Relaxed structures from a DFT study of these cases:
- octylphosphonic acid adsorbed on amorphous SiO2 with 4.1 OH per nm²
- the reaction OctPO3H2 → C8H18O3P* + H* (by O-H scission, opening one of the surface's Si-O bonds; OctPO3H2 = octylphosphonic acid) on amorphous SiO2 with 4.1 OH per nm²
- the reaction OH* + OctPO3H2 → C8H18O3P* + H2O (OctPO3H2 = octylphosphonic acid) on amorphous SiO2 with 4.1 OH per nm²

They can include metastable forms and reference structures, such as a clean host or a free molecule. Learned potentials proposed many of the starting structures, and made any amorphous part.

A slab (C8H43O123PSi58), relaxed in r2SCAN+rVV10 with the first 68 atoms held:
233
Lattice="16.9037 0 0 -0.0083 17.1644 0 0 0 32.5" pbc="T T F"
H 10.616 1.342 6
H 2.16 9.924 6
H 2.668 0.668 6.221
H 15.612 7.37 6.189
H 7.798 8.538 6.236
H 11.116 9.25 6.221
H 7.156 15.952 6.189
H 16.246 17.12 6.236
O 8.445 7.943 6.618
O 16.893 16.526 6.618
O 2.127 1.013 6.933
O 10.575 9.595 6.933
O 16.772 5.327 7.092
O 8.316 13.909 7.092
H 2.018 3.974 7.212
H 10.465 12.556 7.212
Si 10.798 1.414 7.449
Si 15.903 6.655 7.436
Si 2.342 9.997 7.449
Si 7.447 15.237 7.436
O 12.301 2.023 7.744
Si 9.534 8.569 7.654
O 3.845 10.606 7.744
Si 1.078 17.151 7.654
H 5.013 0.811 7.884
H 13.46 9.394 7.884
Si 1.007 4.649 8.027
Si 9.455 13.231 8.027
O 9.667 2.399 8.086
O 14.518 6.223 8.148
O 2.218 8.501 8.092
O 1.211 10.981 8.086
O 6.062 14.805 8.148
O 10.665 17.083 8.092
O 10.306 7.273 8.21
O 1.85 15.855 8.21
O 16.693 7.598 8.481
O 8.237 16.18 8.481
O 14.925 2.126 8.704
O 6.469 10.708 8.704
O 0.374 0.865 8.784
O 1.732 5.892 8.81
O 8.822 9.447 8.784
O 10.179 14.474 8.81
O 10.386 4.781 8.875
O 1.93 13.363 8.875
Si 13.327 1.973 9
O 0.263 3.551 8.951
Si 1.32 7.47 8.968
Si 4.871 10.555 9
O 8.71 12.133 8.951
Si 9.767 16.052 8.968
Si 16.445 2.143 9.301
Si 9.608 3.452 9.312
Si 10.824 6.255 9.346
Si 7.989 10.725 9.301
Si 1.152 12.034 9.312
Si 2.368 14.837 9.346
O 13.062 0.506 9.647
O 4.606 9.089 9.647
O 8.096 3.811 9.835
O 16.543 12.393 9.835
O 12.956 3.131 10.101
O 4.5 11.713 10.101
O 10.35 2.717 10.562
O 1.894 11.3 10.562
O 10.039 6.651 10.685
O 1.583 15.233 10.685
Si 5.206 0.858 9.314
Si 13.527 9.462 9.32
O 6.354 1.968 9.437
Si 13.983 6.578 9.634
O 14.549 10.679 9.582
O 12.409 6.234 9.651
O 3.957 14.799 9.655
Si 5.548 15.101 9.668
O 14.178 8.138 9.971
O 12.05 9.645 9.971
O 5.744 16.665 9.99
O 3.857 1.261 10.105
O 1.25 7.864 10.544
O 9.713 16.449 10.533
Si 7.011 2.883 10.56
Si 15.528 11.392 10.614
O 14.896 5.816 10.72
O 6.453 14.345 10.788
O 16.529 2.065 10.923
O 7.979 10.546 10.899
Si 4.754 8.657 11.211
Si 13.206 0.174 11.261
O 5.822 3.748 11.25
O 2.167 2.617 11.401
O 6.132 7.916 11.547
Si 11.551 9.837 11.504
O 16.48 10.414 11.478
O 10.493 11.053 11.478
Si 3.278 1.443 11.602
O 7.914 1.982 11.573
Si 13.184 3.094 11.703
O 0.172 4.516 11.652
O 3.538 7.715 11.682
Si 4.702 11.561 11.717
O 14.529 12.146 11.67
O 12.005 16.366 11.714
Si 0.655 2.961 11.834
O 8.585 12.931 11.78
O 14.611 16.753 11.761
Si 9.475 2.331 11.913
Si 15.544 4.985 11.925
Si 1.072 10.924 11.928
Si 8.963 11.349 11.913
Si 1.991 8.094 11.96
Si 7.054 13.458 12.01
Si 10.425 16.657 11.958
O 2.724 0.014 12.146
O 13.035 1.547 12.099
O 14.658 3.639 12.086
O 4.689 10.002 12.083
O 6.162 12.119 12.064
Si 1.577 15.998 12.114
Si 9.975 7.276 12.157
O 11.07 8.466 12.206
H 15.124 13.515 12.201
O 8.558 7.959 12.387
O 12.836 10.267 12.375
O 0.207 16.799 12.42
O 10.18 1.01 12.501
O 1.833 9.628 12.492
O 4.439 2.006 12.617
Si 5.201 3.445 12.721
O 12.2 3.909 12.696
O 3.671 12.279 12.733
O 15.401 14.302 12.697
O 0.852 12.253 12.821
O 9.419 3.593 12.906
Si 7.041 7.845 12.881
Si 13.658 11.516 12.901
Si 15.623 16.993 13.008
O 9.912 15.68 13.131
O 1.459 7.185 13.192
O 1.774 14.816 13.201
O 4.153 4.52 13.349
O 15.449 5.776 13.345
O 10.167 6.13 13.283
O 0.634 2.627 13.412
O 8.818 10.762 13.395
O 6.766 6.368 13.496
O 15.033 8.644 13.502
O 12.708 12.655 13.508
O 6.968 14.081 13.495
H 15.417 7.752 13.569
O 15.356 1.304 13.666
O 6.509 3.608 13.681
O 6.806 9.081 13.912
Si 1.23 13.436 13.887
Si 9.702 4.747 13.998
O 14.649 10.998 14.081
Si 12.328 3.831 14.343
Si 15.489 14.469 14.296
H 13.367 1.841 14.438
Si 6.851 5.036 14.415
Si 3.75 12.244 14.4
O 15.465 16.091 14.364
Si 16.379 2.274 14.481
Si 7.693 10.342 14.485
O 12.011 15.003 14.549
P 15.372 9.7 14.625
Si 2.035 7.251 14.727
Si 10.505 15.617 14.651
O 12.635 2.321 14.848
O 13.412 4.919 14.824
Si 15.011 5.11 14.795
O 3.541 6.653 14.784
O 16.805 9.973 14.84
O 6.865 11.681 14.8
Si 6.483 13.267 14.849
Si 12.737 13.606 14.83
O 16.86 13.81 14.817
O 8.379 4.937 14.924
Si 4.117 5.161 14.857
O 2.334 12.846 14.883
O 4.873 13.285 14.887
O 15.688 3.648 14.956
O 10.902 4.261 14.957
H 3.379 10.078 15.021
O 4.046 10.786 14.989
H 11.039 0.636 15.052
H 13.086 7.924 15.133
H 1.276 9.283 15.171
O 14.288 13.863 15.191
O 2.11 8.753 15.291
H 12.418 9.508 15.446
O 10.517 17.052 15.376
O 5.627 5.181 15.483
O 9.608 14.596 15.545
O 1.089 6.281 15.649
O 0.11 1.548 15.775
O 3.078 4.341 15.813
O 8.54 9.863 15.781
H 16.814 0.618 15.907
H 3.111 3.384 15.877
H 1.531 5.463 15.932
C 13.059 8.726 15.876
O 15.389 6.14 15.964
H 16.356 6.293 16.029
H 10.123 13.904 15.983
C 14.479 9.251 16.104
O 11.913 12.914 16.054
H 7.935 14.383 16.056
H 11.21 6.706 16.229
O 7.043 14.008 16.151
H 12.028 11.983 16.255
H 8.305 7.268 16.493
H 10.396 8.238 16.512
H 15.076 8.475 16.591
H 8.061 9.58 16.564
H 14.499 10.125 16.764
C 11.095 7.52 16.956
C 12.448 8.188 17.164
H 9.442 5.293 17.442
H 7.209 6.257 17.405
C 8.061 6.934 17.508
H 13.145 7.461 17.596
H 6.753 8.621 17.949
H 12.353 8.997 17.899
C 9.241 6.153 18.087
C 10.531 6.954 18.255
C 7.641 8.128 18.358
H 8.441 8.87 18.45
H 11.285 6.301 18.708
H 10.378 7.771 18.971
H 8.947 5.747 19.061
H 7.389 7.818 19.374

A slab (H24O120Si58), relaxed in r2SCAN+rVV10 with the first 68 atoms held:
202
Lattice="16.9037 0 0 -0.0083 17.1644 0 0 0 32.5" pbc="T T F"
H 10.616 1.342 6
H 2.16 9.924 6
H 2.668 0.668 6.221
H 15.612 7.37 6.189
H 7.798 8.538 6.236
H 11.116 9.25 6.221
H 7.156 15.952 6.189
H 16.246 17.12 6.236
O 8.445 7.943 6.618
O 16.893 16.526 6.618
O 2.127 1.013 6.933
O 10.575 9.595 6.933
O 16.772 5.327 7.092
O 8.316 13.909 7.092
H 2.018 3.974 7.212
H 10.465 12.556 7.212
Si 10.798 1.414 7.449
Si 15.903 6.655 7.436
Si 2.342 9.997 7.449
Si 7.447 15.237 7.436
O 12.301 2.023 7.744
Si 9.534 8.569 7.654
O 3.845 10.606 7.744
Si 1.078 17.151 7.654
H 5.013 0.811 7.884
H 13.46 9.394 7.884
Si 1.007 4.649 8.027
Si 9.455 13.231 8.027
O 9.667 2.399 8.086
O 14.518 6.223 8.148
O 2.218 8.501 8.092
O 1.211 10.981 8.086
O 6.062 14.805 8.148
O 10.665 17.083 8.092
O 10.306 7.273 8.21
O 1.85 15.855 8.21
O 16.693 7.598 8.481
O 8.237 16.18 8.481
O 14.925 2.126 8.704
O 6.469 10.708 8.704
O 0.374 0.865 8.784
O 1.732 5.892 8.81
O 8.822 9.447 8.784
O 10.179 14.474 8.81
O 10.386 4.781 8.875
O 1.93 13.363 8.875
Si 13.327 1.973 9
O 0.263 3.551 8.951
Si 1.32 7.47 8.968
Si 4.871 10.555 9
O 8.71 12.133 8.951
Si 9.767 16.052 8.968
Si 16.445 2.143 9.301
Si 9.608 3.452 9.312
Si 10.824 6.255 9.346
Si 7.989 10.725 9.301
Si 1.152 12.034 9.312
Si 2.368 14.837 9.346
O 13.062 0.506 9.647
O 4.606 9.089 9.647
O 8.096 3.811 9.835
O 16.543 12.393 9.835
O 12.956 3.131 10.101
O 4.5 11.713 10.101
O 10.35 2.717 10.562
O 1.894 11.3 10.562
O 10.039 6.651 10.685
O 1.583 15.233 10.685
Si 5.176 0.868 9.329
Si 13.626 9.447 9.329
O 6.314 1.987 9.453
O 14.76 10.571 9.457
O 12.415 6.216 9.659
Si 14.006 6.524 9.671
O 3.959 14.795 9.66
Si 5.546 15.11 9.667
O 14.199 8.088 9.987
O 5.738 16.672 9.989
O 3.831 1.237 10.158
O 12.276 9.809 10.153
O 1.258 7.875 10.535
O 9.697 16.459 10.533
Si 7.003 2.893 10.568
Si 15.446 11.479 10.573
O 14.897 5.771 10.813
O 6.435 14.355 10.814
O 16.492 1.977 10.902
O 8.024 10.567 10.904
Si 13.2 0.093 11.214
Si 4.747 8.677 11.214
O 5.817 3.755 11.268
O 14.268 12.338 11.279
O 2.109 2.527 11.55
O 6.163 7.99 11.502
O 10.557 11.105 11.533
O 14.607 16.566 11.499
O 7.907 1.985 11.574
O 16.357 10.567 11.573
Si 3.266 1.399 11.67
Si 13.17 2.998 11.705
O 3.531 7.759 11.718
Si 11.72 9.98 11.668
Si 4.714 11.583 11.701
O 11.973 16.338 11.707
O 0.153 4.372 11.78
O 8.604 12.96 11.755
Si 9.465 2.36 11.911
Si 0.56 2.795 11.915
Si 1.007 10.944 11.91
Si 9.017 11.382 11.902
O 14.649 3.51 12.035
Si 15.518 4.868 12.015
Si 1.96 8.101 11.966
Si 7.074 13.455 12
Si 10.405 16.679 11.964
O 13.121 1.442 12.103
Si 10.058 7.346 12.143
O 4.67 10.029 12.103
O 6.183 12.11 12.073
Si 1.599 15.93 12.141
O 11.174 8.54 12.218
O 2.724 17.119 12.218
O 8.626 8.033 12.38
O 0.171 16.619 12.367
O 10.191 1.046 12.491
O 1.741 9.633 12.491
O 12.889 10.587 12.642
O 4.438 2.005 12.651
Si 5.184 3.459 12.736
O 12.175 3.762 12.726
O 3.707 12.345 12.713
O 9.37 3.671 12.845
Si 7.093 7.868 12.817
Si 13.631 12.042 12.751
Si 15.543 16.436 12.81
O 0.923 12.251 12.851
O 1.421 7.172 13.166
O 9.858 15.744 13.153
O 4.134 4.551 13.334
O 10.213 6.185 13.267
O 12.601 13.144 13.343
O 1.759 14.77 13.269
O 0.375 2.222 13.406
O 6.781 6.385 13.378
O 8.818 10.832 13.397
O 15.261 14.944 13.352
O 15.411 5.43 13.529
O 6.995 14.019 13.527
O 6.482 3.64 13.708
O 14.942 12.21 13.713
O 15.269 0.48 13.882
O 6.805 9.094 13.872
Si 9.679 4.809 13.956
Si 1.217 13.395 13.958
Si 12.201 3.662 14.379
Si 6.836 5.1 14.372
H 4.535 10.14 14.426
Si 3.732 12.234 14.357
Si 15.283 13.673 14.37
H 13.003 1.573 14.468
Si 16.174 1.724 14.469
Si 7.75 10.29 14.476
Si 1.911 7.238 14.729
O 11.918 15.293 14.726
Si 10.365 15.787 14.717
O 15.248 2.996 14.808
Si 4.095 5.237 14.828
O 3.459 6.707 14.759
O 3.856 10.686 14.842
Si 6.491 13.177 14.829
O 12.3 2.107 14.856
O 10.805 4.228 14.937
Si 14.94 4.608 14.879
O 8.36 5.038 14.881
O 6.887 11.604 14.892
O 2.358 12.82 14.936
O 4.887 13.199 14.926
O 16.811 13.62 14.889
Si 12.541 13.809 14.856
O 13.329 4.642 14.953
H 2.385 9.417 15.136
H 10.823 0.802 15.16
O 10.218 0.078 15.378
O 5.615 5.324 15.422
O 1.783 8.697 15.375
O 14.078 13.926 15.419
O 1.025 6.206 15.62
O 9.588 14.67 15.588
O 8.497 9.639 15.748
O 0.125 1.222 15.751
O 3.112 4.383 15.814
O 11.667 12.881 15.847
H 8.639 14.665 15.795
H 3.163 3.426 15.852
H 1.53 5.429 15.911
H 10.79 13.267 16.008
H 16.357 5.799 16.077
H 9.261 10.085 16.118
O 7.091 14.008 16.095
O 15.533 5.287 16.193
H 16.56 0.887 16.517
H 6.763 13.806 16.973

A slab (C8H41O122PSi58), relaxed in r2SCAN+rVV10 with the first 68 atoms held:
230
Lattice="16.9037 0 0 -0.0083 17.1644 0 0 0 32.5" pbc="T T F"
H 10.616 1.342 6
H 2.16 9.924 6
H 2.668 0.668 6.221
H 15.612 7.37 6.189
H 7.798 8.538 6.236
H 11.116 9.25 6.221
H 7.156 15.952 6.189
H 16.246 17.12 6.236
O 8.445 7.943 6.618
O 16.893 16.526 6.618
O 2.127 1.013 6.933
O 10.575 9.595 6.933
O 16.772 5.327 7.092
O 8.316 13.909 7.092
H 2.018 3.974 7.212
H 10.465 12.556 7.212
Si 10.798 1.414 7.449
Si 15.903 6.655 7.436
Si 2.342 9.997 7.449
Si 7.447 15.237 7.436
O 12.301 2.023 7.744
Si 9.534 8.569 7.654
O 3.845 10.606 7.744
Si 1.078 17.151 7.654
H 5.013 0.811 7.884
H 13.46 9.394 7.884
Si 1.007 4.649 8.027
Si 9.455 13.231 8.027
O 9.667 2.399 8.086
O 14.518 6.223 8.148
O 2.218 8.501 8.092
O 1.211 10.981 8.086
O 6.062 14.805 8.148
O 10.665 17.083 8.092
O 10.306 7.273 8.21
O 1.85 15.855 8.21
O 16.693 7.598 8.481
O 8.237 16.18 8.481
O 14.925 2.126 8.704
O 6.469 10.708 8.704
O 0.374 0.865 8.784
O 1.732 5.892 8.81
O 8.822 9.447 8.784
O 10.179 14.474 8.81
O 10.386 4.781 8.875
O 1.93 13.363 8.875
Si 13.327 1.973 9
O 0.263 3.551 8.951
Si 1.32 7.47 8.968
Si 4.871 10.555 9
O 8.71 12.133 8.951
Si 9.767 16.052 8.968
Si 16.445 2.143 9.301
Si 9.608 3.452 9.312
Si 10.824 6.255 9.346
Si 7.989 10.725 9.301
Si 1.152 12.034 9.312
Si 2.368 14.837 9.346
O 13.062 0.506 9.647
O 4.606 9.089 9.647
O 8.096 3.811 9.835
O 16.543 12.393 9.835
O 12.956 3.131 10.101
O 4.5 11.713 10.101
O 10.35 2.717 10.562
O 1.894 11.3 10.562
O 10.039 6.651 10.685
O 1.583 15.233 10.685
Si 5.179 0.866 9.327
Si 13.619 9.452 9.333
O 6.312 1.991 9.455
O 14.752 10.576 9.47
O 12.415 6.215 9.658
Si 14.004 6.528 9.667
O 3.96 14.798 9.663
Si 5.551 15.108 9.67
O 14.193 8.092 9.987
O 5.741 16.672 9.988
O 3.829 1.232 10.15
O 12.272 9.814 10.163
O 1.251 7.873 10.536
O 9.705 16.438 10.543
Si 7.004 2.893 10.57
Si 15.445 11.486 10.578
O 14.901 5.775 10.801
O 6.458 14.366 10.81
O 16.495 1.981 10.903
O 8.036 10.547 10.898
Si 13.195 0.106 11.22
Si 4.75 8.674 11.214
O 5.826 3.749 11.287
O 14.265 12.354 11.283
O 2.118 2.536 11.533
O 6.154 7.954 11.482
O 14.6 16.582 11.518
O 7.91 1.983 11.573
O 16.354 10.587 11.59
O 10.553 11.093 11.571
Si 3.267 1.399 11.661
Si 13.181 3.015 11.702
O 3.529 7.758 11.71
Si 11.717 9.973 11.681
Si 4.725 11.579 11.707
O 11.978 16.343 11.731
O 0.166 4.383 11.753
O 8.617 12.939 11.777
Si 9.466 2.363 11.908
Si 0.573 2.808 11.901
Si 1.012 10.948 11.916
Si 9.002 11.351 11.926
O 14.661 3.524 12.041
Si 15.535 4.882 11.999
Si 1.962 8.1 11.963
O 6.21 12.089 11.996
Si 7.081 13.44 11.991
Si 10.405 16.681 11.974
O 13.117 1.459 12.101
Si 10.067 7.336 12.146
O 4.676 10.023 12.103
Si 1.586 15.942 12.134
O 11.187 8.527 12.228
O 2.71 17.127 12.211
O 8.627 8.005 12.353
O 0.158 16.633 12.366
O 10.197 1.051 12.479
O 1.736 9.63 12.49
O 4.439 1.988 12.647
O 12.893 10.59 12.649
O 12.192 3.799 12.712
Si 13.621 12.049 12.747
O 3.766 12.367 12.749
Si 5.194 3.435 12.75
O 9.381 3.668 12.848
Si 7.098 7.791 12.782
Si 15.536 16.476 12.829
O 0.942 12.247 12.871
O 1.431 7.17 13.169
O 9.869 15.781 13.205
O 10.229 6.177 13.273
O 6.824 6.28 13.289
O 12.568 13.143 13.346
O 1.731 14.788 13.263
O 0.395 2.253 13.399
O 4.148 4.529 13.351
O 8.781 10.766 13.402
O 15.229 15 13.414
O 15.454 5.465 13.505
O 6.97 13.976 13.52
O 6.486 3.583 13.736
O 14.92 12.242 13.721
O 15.275 0.539 13.887
O 6.81 8.956 13.883
Si 9.699 4.8 13.961
Si 1.221 13.411 13.962
Si 12.251 3.717 14.363
Si 6.864 5.056 14.357
Si 3.772 12.301 14.403
Si 15.27 13.699 14.388
H 13.207 1.695 14.488
Si 16.198 1.775 14.472
Si 7.697 10.204 14.467
O 3.489 6.707 14.741
Si 1.946 7.245 14.722
H 4.637 10.263 14.71
O 6.705 11.467 14.722
O 12.444 2.169 14.841
O 15.284 3.057 14.817
Si 4.128 5.241 14.831
Si 6.526 13.08 14.827
Si 10.364 15.952 14.762
O 10.838 4.219 14.932
O 13.362 4.723 14.921
Si 14.975 4.673 14.866
O 8.381 5.013 14.889
O 3.829 10.752 14.906
O 2.384 12.899 14.938
O 16.801 13.625 14.89
Si 12.515 13.77 14.859
O 11.813 15.202 14.869
H 11.171 0.939 15.029
O 4.929 13.254 14.993
H 2.429 9.428 15.101
O 10.487 0.294 15.274
O 5.654 5.337 15.405
O 1.831 8.709 15.359
O 14.042 13.92 15.437
O 1.068 6.223 15.637
H 8.508 14.8 15.705
O 0.144 1.266 15.753
O 3.155 4.408 15.846
O 8.406 9.689 15.809
O 11.697 12.689 15.775
O 9.393 15.21 15.814
H 3.237 3.457 15.938
H 1.58 5.454 15.939
H 16.406 5.841 16.068
H 16.369 11.038 16.071
O 7.348 13.645 16.096
O 15.555 5.37 16.175
H 8.873 10.408 16.281
H 8.037 13.023 16.446
H 16.582 0.983 16.54
H 13.869 11.355 16.581
H 1.762 10.913 16.704
O 9.413 12.053 16.669
P 10.76 12.569 17.049
C 16.564 10.885 17.139
H 10.178 14.606 17.167
H 16.465 9.806 17.309
H 1.165 12.407 17.384
C 1.087 11.316 17.461
C 14.086 11.193 17.643
O 10.723 13.984 17.721
H 13.99 10.114 17.813
H 11.549 10.504 17.836
H 15.606 12.708 17.755
C 15.511 11.632 17.948
C 11.612 11.529 18.213
H 3.687 10.779 18.269
H 13.194 13.008 18.396
C 13.068 11.926 18.508
C 1.596 10.867 18.826
H 1.479 9.781 18.907
C 3.058 11.242 19.034
H 15.7 11.498 19.019
H 3.199 12.324 18.96
H 10.99 11.569 19.112
H 0.989 11.305 19.624
H 13.278 11.708 19.558
H 3.426 10.923 20.01

A slab (C8H41O122PSi58), relaxed in r2SCAN+rVV10 with the first 68 atoms held:
230
Lattice="16.9037 0 0 -0.0083 17.1644 0 0 0 32.5" pbc="T T F"
H 10.616 1.342 6
H 2.16 9.924 6
H 2.668 0.668 6.221
H 15.612 7.37 6.189
H 7.798 8.538 6.236
H 11.116 9.25 6.221
H 7.156 15.952 6.189
H 16.246 17.12 6.236
O 8.445 7.943 6.618
O 16.893 16.526 6.618
O 2.127 1.013 6.933
O 10.575 9.595 6.933
O 16.772 5.327 7.092
O 8.316 13.909 7.092
H 2.018 3.974 7.212
H 10.465 12.556 7.212
Si 10.798 1.414 7.449
Si 15.903 6.655 7.436
Si 2.342 9.997 7.449
Si 7.447 15.237 7.436
O 12.301 2.023 7.744
Si 9.534 8.569 7.654
O 3.845 10.606 7.744
Si 1.078 17.151 7.654
H 5.013 0.811 7.884
H 13.46 9.394 7.884
Si 1.007 4.649 8.027
Si 9.455 13.231 8.027
O 9.667 2.399 8.086
O 14.518 6.223 8.148
O 2.218 8.501 8.092
O 1.211 10.981 8.086
O 6.062 14.805 8.148
O 10.665 17.083 8.092
O 10.306 7.273 8.21
O 1.85 15.855 8.21
O 16.693 7.598 8.481
O 8.237 16.18 8.481
O 14.925 2.126 8.704
O 6.469 10.708 8.704
O 0.374 0.865 8.784
O 1.732 5.892 8.81
O 8.822 9.447 8.784
O 10.179 14.474 8.81
O 10.386 4.781 8.875
O 1.93 13.363 8.875
Si 13.327 1.973 9
O 0.263 3.551 8.951
Si 1.32 7.47 8.968
Si 4.871 10.555 9
O 8.71 12.133 8.951
Si 9.767 16.052 8.968
Si 16.445 2.143 9.301
Si 9.608 3.452 9.312
Si 10.824 6.255 9.346
Si 7.989 10.725 9.301
Si 1.152 12.034 9.312
Si 2.368 14.837 9.346
O 13.062 0.506 9.647
O 4.606 9.089 9.647
O 8.096 3.811 9.835
O 16.543 12.393 9.835
O 12.956 3.131 10.101
O 4.5 11.713 10.101
O 10.35 2.717 10.562
O 1.894 11.3 10.562
O 10.039 6.651 10.685
O 1.583 15.233 10.685
Si 5.178 0.867 9.328
Si 13.621 9.449 9.331
O 6.308 1.993 9.458
O 14.764 10.565 9.457
O 12.415 6.213 9.658
Si 14.003 6.526 9.667
O 3.96 14.799 9.663
Si 5.551 15.109 9.67
O 14.19 8.089 9.989
O 5.742 16.673 9.987
O 3.828 1.229 10.152
O 12.277 9.82 10.162
O 1.251 7.872 10.536
O 9.703 16.44 10.543
Si 7.003 2.895 10.572
Si 15.448 11.478 10.568
O 14.9 5.773 10.802
O 6.455 14.366 10.812
O 16.495 1.98 10.903
O 8.031 10.55 10.898
Si 13.193 0.105 11.22
Si 4.749 8.675 11.214
O 5.825 3.753 11.288
O 14.262 12.345 11.26
O 2.117 2.534 11.534
O 6.154 7.957 11.484
O 14.599 16.581 11.518
O 7.909 1.985 11.574
O 16.354 10.58 11.584
O 10.548 11.095 11.564
Si 3.265 1.398 11.663
Si 13.18 3.014 11.702
O 3.528 7.757 11.71
Si 11.714 9.977 11.677
Si 4.721 11.579 11.707
O 11.974 16.344 11.729
O 0.165 4.382 11.756
O 8.612 12.941 11.782
Si 9.465 2.364 11.909
Si 0.572 2.807 11.902
Si 1.01 10.947 11.913
Si 8.998 11.354 11.926
O 14.66 3.521 12.041
Si 15.533 4.879 12.001
Si 1.962 8.101 11.964
O 6.204 12.092 12.004
Si 7.076 13.443 11.996
Si 10.402 16.682 11.975
O 13.115 1.458 12.102
Si 10.066 7.339 12.144
O 4.674 10.024 12.103
Si 1.588 15.937 12.137
O 11.186 8.53 12.223
O 2.709 17.126 12.215
O 8.627 8.009 12.352
O 0.158 16.623 12.372
O 10.195 1.053 12.48
O 1.736 9.632 12.488
O 4.437 1.993 12.648
O 12.886 10.598 12.648
O 12.192 3.799 12.714
Si 13.621 12.055 12.725
O 3.757 12.364 12.75
Si 5.19 3.44 12.751
O 9.381 3.67 12.847
Si 7.098 7.797 12.784
Si 15.533 16.473 12.831
O 0.935 12.248 12.864
O 1.429 7.176 13.173
O 9.863 15.782 13.205
O 10.227 6.181 13.273
O 6.822 6.286 13.292
O 12.578 13.171 13.297
O 1.738 14.78 13.265
O 0.392 2.25 13.4
O 4.146 4.537 13.351
O 8.782 10.767 13.402
O 15.221 14.999 13.416
O 15.449 5.462 13.507
O 6.965 13.981 13.525
O 6.482 3.589 13.737
O 14.918 12.24 13.7
O 15.273 0.536 13.887
O 6.812 8.963 13.885
Si 9.697 4.804 13.96
Si 1.218 13.405 13.96
Si 12.246 3.714 14.365
Si 6.861 5.062 14.358
Si 3.766 12.291 14.404
Si 15.263 13.691 14.38
H 13.184 1.683 14.488
Si 16.196 1.772 14.473
Si 7.699 10.21 14.471
O 3.488 6.72 14.742
Si 1.945 7.261 14.725
H 4.641 10.253 14.693
O 6.71 11.475 14.728
O 12.426 2.165 14.841
O 15.283 3.053 14.821
Si 4.124 5.252 14.831
Si 6.52 13.087 14.832
Si 12.508 13.783 14.815
O 11.84 15.23 14.838
Si 10.368 15.944 14.76
O 10.835 4.224 14.932
O 13.36 4.715 14.927
Si 14.973 4.669 14.868
O 8.379 5.015 14.889
O 3.835 10.74 14.899
O 2.37 12.873 14.942
O 16.796 13.621 14.883
H 11.131 0.94 15.036
O 4.92 13.252 14.991
H 2.441 9.445 15.112
O 10.459 0.284 15.286
O 5.65 5.344 15.406
O 1.83 8.73 15.353
O 14.027 13.899 15.424
O 1.067 6.246 15.646
O 11.639 12.695 15.674
H 8.533 14.796 15.727
O 0.143 1.259 15.752
O 3.147 4.422 15.844
O 8.408 9.697 15.813
O 9.446 15.142 15.81
H 3.231 3.472 15.942
H 1.576 5.475 15.947
H 16.4 5.848 16.067
H 13.598 11.061 16.074
O 7.333 13.657 16.105
O 15.554 5.37 16.175
H 15.955 10.565 16.247
H 8.861 10.42 16.293
H 16.581 0.966 16.536
H 8.021 13.039 16.461
O 9.407 12.057 16.696
H 15.677 12.142 16.967
P 10.79 12.526 17.001
C 13.984 10.823 17.069
C 15.49 11.071 17.102
H 13.789 9.754 17.223
H 1.008 12.503 17.229
H 10.284 14.563 17.23
H 1.152 10.04 17.511
H 3.289 11.445 17.467
H 11.463 10.395 17.695
O 10.834 13.914 17.735
C 11.695 11.405 18.047
H 13.456 12.686 18.026
C 13.216 11.622 18.12
H 3.258 13.11 18.053
C 1.344 12.076 18.178
C 2.866 12.106 18.227
C 0.789 10.664 18.335
C 16.168 10.592 18.384
H 15.864 9.555 18.572
H 11.222 11.506 19.028
H 0.933 12.717 18.968
H 13.549 11.324 19.116
H 15.813 11.18 19.238
H 3.234 11.764 19.198
H 1.195 10.225 19.253
